Relaxed point defects in Ba4PdPt3Si4 (R3)

Each is one defect in a periodic cell, named by the atoms that it adds and removes. Nearby atoms may have rearranged, and its site needn't be the most stable one. Unless it was free, the lattice is the bulk crystal's, which may come from another functional.

One Ba vacancy (Ba15Pd4Pt12Si16), relaxed in r2SCAN:
47
Lattice="0 0 -11.5349 0 -10.9378 -3.845 -9.4724 -5.4689 3.845" pbc="T T T"
Ba -3.56 -11.53 -12.123
Ba -7.172 -13.863 -11.995
Si -1.468 -9.033 -10.967
Si -2.325 -2.449 -10.956
Si -7.079 -10.636 -10.944
Ba -4.749 -8.214 -9.939
Si -4.714 -13.655 -9.459
Pt -1.466 -7.364 -9.259
Pt -5.625 -11.46 -9.248
Pt -0.905 -3.303 -9.248
Ba -8.205 -13.027 -8.278
Ba -2.36 -11.057 -8.235
Ba -8.42 -8.734 -8.15
Ba -3.43 -4.718 -8.23
Si -5.672 -10.427 -7.099
Si -2.355 -7.894 -7.118
Si -6.19 -6.258 -7.111
Si -0.916 -2.224 -7.122
Pd 0 0 -6.973
Pd -4.744 -8.196 -6.857
Ba -4.739 -13.656 -6.094
Si -9.469 -10.965 -5.614
Pt -7.112 -11.274 -5.403
Pt -0.898 -8.721 -5.418
Pt -6.159 -4.601 -5.403
Pt -2.362 -3.056 -5.414
Ba -8.396 -14.304 -4.39
Ba -7.18 -8.256 -4.433
Ba -3.672 -6.08 -4.385
Ba -3.354 -10.217 -4.305
Si -6.194 -11.75 -3.254
Si -0.958 -7.7 -3.266
Si -7.088 -5.15 -3.277
Si -1.458 -3.562 -3.273
Pd -0.003 -5.48 -3.012
Ba -9.457 -10.944 -2.249
Si -4.762 -8.193 -1.769
Si 0 0 -1.66
Pt -6.208 -10.079 -1.558
Pt -2.408 -8.503 -1.558
Pt -5.645 -5.987 -1.569
Pt -1.471 -1.886 -1.573
Ba -8.19 -7.453 -0.545
Ba -2.371 -5.609 -0.54
Si -5.659 -4.951 0.572
Pd -4.725 -2.731 0.833
Pt -7.103 -5.8 2.272

One Pd vacancy (Ba16Pd3Pt12Si16), relaxed in r2SCAN:
47
Lattice="0 0 -11.5349 0 -10.9378 -3.845 -9.4724 -5.4689 3.845" pbc="T T T"
Ba -3.671 -11.577 -12.066
Si -1.577 -8.951 -10.958
Si -7.078 -10.621 -10.949
Si -2.341 -2.415 -10.944
Ba -4.773 -8.198 -9.943
Ba 0 0 -9.678
Si -0.004 -5.486 -9.453
Pt -5.626 -11.466 -9.252
Pt -0.89 -3.292 -9.272
Pt -1.476 -7.343 -9.243
Ba -2.378 -11.041 -8.265
Ba -8.19 -12.908 -8.221
Ba -8.385 -8.807 -8.214
Ba -3.454 -4.769 -8.226
Si -5.659 -10.435 -7.104
Si -2.336 -7.895 -7.097
Si -6.211 -6.288 -7.099
Si -0.932 -2.359 -7.113
Pd -4.731 -8.203 -6.857
Ba -4.713 -13.643 -6.098
Si -4.72 -2.729 -5.608
Pt -7.117 -11.271 -5.407
Pt -0.885 -8.739 -5.401
Pt -6.177 -4.594 -5.427
Pt -2.375 -3.075 -5.398
Ba -8.373 -14.296 -4.42
Ba -3.435 -10.21 -4.369
Ba -7.084 -8.329 -4.376
Ba -3.616 -6.076 -4.381
Si -6.208 -11.757 -3.259
Si -0.921 -7.703 -3.254
Si -6.963 -5.097 -3.268
Si -1.467 -3.544 -3.252
Pd -0.003 -5.464 -3.012
Ba -9.459 -10.973 -2.253
Si -4.749 -8.192 -1.763
Si 0 0 -1.728
Pt -6.202 -10.077 -1.562
Pt -2.406 -8.521 -1.582
Pt -5.622 -5.988 -1.553
Pt -1.462 -1.866 -1.556
Ba -8.194 -7.477 -0.575
Ba -7.125 -13.796 -0.525
Ba -2.403 -5.562 -0.536
Si -5.67 -4.968 0.593
Pd -4.739 -2.74 0.833
Pt -7.125 -5.802 2.289

One Pt vacancy (Ba16Pd4Pt11Si16), relaxed in r2SCAN:
47
Lattice="0 0 -11.5349 0 -10.9378 -3.845 -9.4724 -5.4689 3.845" pbc="T T T"
Ba -3.637 -11.545 -12.09
Ba -2.391 -5.594 -12.029
Si -7.096 -10.626 -10.945
Si -1.473 -9.021 -10.949
Si -2.321 -2.43 -10.932
Ba -9.442 -16.384 -9.965
Ba -4.727 -8.206 -9.938
Si -4.861 -13.645 -9.508
Si -0.012 -5.477 -9.448
Pt -5.651 -11.444 -9.254
Pt -1.475 -7.353 -9.246
Pt -0.874 -3.265 -9.242
Ba -2.375 -11.314 -8.314
Ba -8.219 -12.925 -8.223
Ba -8.374 -8.823 -8.174
Ba -3.463 -4.686 -8.201
Si -0.799 -2.178 -7.161
Si -5.658 -10.431 -7.1
Si -2.344 -7.922 -7.114
Si -6.194 -6.298 -7.106
Pd -9.446 -16.373 -6.86
Pd -4.722 -8.209 -6.857
Ba -4.769 -13.672 -6.09
Si -0.004 -10.938 -5.611
Pt -7.125 -11.268 -5.407
Pt -0.896 -8.733 -5.418
Pt -6.212 -4.617 -5.421
Ba -8.394 -14.293 -4.366
Ba -3.444 -10.206 -4.385
Ba -7.067 -8.318 -4.378
Ba -3.639 -6.039 -4.339
Si -6.204 -11.755 -3.256
Si -0.927 -7.701 -3.271
Si -7.073 -5.154 -3.274
Si -1.458 -3.592 -3.136
Pd -0.003 -5.481 -3.007
Ba -9.468 -10.882 -2.247
Si -4.74 -8.2 -1.764
Pt -6.202 -10.082 -1.557
Pt -2.378 -8.531 -1.568
Pt -5.631 -5.994 -1.564
Pt -1.462 -1.874 -1.533
Ba -7.138 -13.777 -0.56
Ba -8.159 -7.478 -0.502
Si -5.656 -4.959 0.588
Pd -4.724 -2.733 0.831
Pt -7.114 -5.801 2.287

One Si vacancy (Ba16Pd4Pt12Si15), relaxed in r2SCAN:
47
Lattice="0 0 -11.5349 0 -10.9378 -3.845 -9.4724 -5.4689 3.845" pbc="T T T"
Pt -2.376 -8.547 -13.076
Ba -3.692 -11.531 -12.042
Si -1.472 -9.016 -10.937
Si -2.352 -2.41 -10.931
Pd -0.003 -10.927 -10.698
Ba -4.738 -8.272 -9.917
Si -0.009 -5.459 -9.46
Pt -0.889 -3.249 -9.251
Pt -1.47 -7.333 -9.25
Pt -5.424 -11.568 -9.055
Ba -8.164 -12.913 -8.222
Ba -2.352 -11.043 -8.2
Ba -8.432 -8.852 -8.239
Ba -3.447 -4.753 -8.239
Si -5.7 -10.352 -7.062
Si -2.328 -7.876 -7.098
Si -6.206 -6.29 -7.118
Si -0.919 -2.217 -7.108
Pd -4.719 -8.173 -6.848
Ba -4.747 -13.675 -6.11
Ba -9.462 -5.485 -6.098
Si -4.695 -2.819 -5.672
Pt -7.142 -11.276 -5.425
Pt -0.886 -8.748 -5.414
Pt -6.201 -4.636 -5.414
Pt -2.351 -3.077 -5.426
Ba -8.4 -14.319 -4.371
Ba -3.453 -10.214 -4.357
Ba -7.113 -8.289 -4.39
Ba -3.623 -6.088 -4.377
Si -6.258 -11.853 -3.308
Si -7.09 -5.138 -3.263
Si -1.46 -3.469 -3.269
Si -0.909 -7.793 -3.242
Pd -0.27 -5.514 -2.967
Ba -9.454 -10.922 -2.251
Pt -6.117 -10.015 -1.848
Si -4.705 -8.133 -1.716
Pt -5.632 -5.962 -1.564
Pt -1.473 -1.853 -1.541
Ba -8.143 -7.508 -0.575
Ba -7.114 -13.688 -0.485
Ba -2.397 -5.572 -0.507
Si -5.67 -4.971 0.596
Pd -4.737 -2.759 0.834
Si -9.458 -5.474 2.087
Pt -7.115 -5.805 2.281
